Mg2AgAlS4 (Aem2)

This crystal was modelled from Mg2AgAlS4 (I-42m; itself a constructed crystal) by rearranging the Mg and Ag atoms into a pattern of space group Aem2.

VASP relaxed the cell in HSE06, with PBE PAW potentials (Mg, Al, S, Ag), a 450 eV cutoff, Gaussian smearing of 0.02 eV, 25% exact exchange screened at 0.2 1/Å, and energies, forces and stresses corrected to twice the k-points along each axis by r2SCAN's change. A copy was also relaxed with r2SCAN (VASP).

Computing times, on virtual CPUs of a shared Intel Xeon server
Method | k-points | One run
HSE06 (VASP) | 3×3×2 | 8.4 min on 12 CPUs
r2SCAN (VASP) | 4×4×3 | 5 min on 1 CPU
TPSS (VASP) | 4×4×3 | 8.7 min on 1 CPU
SCAN0 (VASP) | 2×2×2 | 4.2 min on 4 CPUs
One run is the wall time to compute the 16-atom cell from scratch, at fixed geometry with those k-points, plus any analysis of its bands, orbitals and charges, which differs between methods. Semilocal runs correct the energies, forces and stresses of HSE06 (VASP) for a coarse k-mesh, and a single run's time leaves them out.

The formation energy's elemental references include the S8 molecule. The HSE06 k-mesh is coarse, which can put its gap about 0.05 eV off.

Property | Method and value
Band gap (eV) | HSE06 gives 2.77, r2SCAN gives 2.22
Formation energy (eV/atom) | HSE06 gives −1.199, r2SCAN gives −1.266
Volume per atom (Å³) | HSE06 gives 22.05, r2SCAN gives 21.94

In HSE06 the gap is nearly direct in this ordered cell; the valence edge is mainly S p and Ag d. SCAN0 typically makes a semiconductor's gap 0.7 eV too wide. The hybrid SCAN0 in the program VASP disagrees on the band gap, giving 3.75 eV.

At 0 K, the machine-learned potential PET-MAD-S 1.6 finds no imaginary vibration in a supercell of 64 atoms. In HSE06 another ordering, of space group Fmm2, lies 30 meV/atom lower.

data_Mg2AgAlS4
_symmetry_space_group_name_H-M 'Aem2'
_symmetry_Int_Tables_number 39
_cell_length_a 7.885
_cell_length_b 7.881
_cell_length_c 11.355
_cell_angle_alpha 90
_cell_angle_beta 90
_cell_angle_gamma 90
loop_
_atom_site_label
_atom_site_fract_x
_atom_site_fract_y
_atom_site_fract_z
Mg1 0 0 0.0006
Ag1 0.5 0 0.0014
Al1 0.2467 0.25 0.2493
S1 0.2387 0.015 0.1347
S2 0.0087 0.25 0.3702
S3 0.4775 0.25 0.36
Mg2 0.738 0.25 0.2491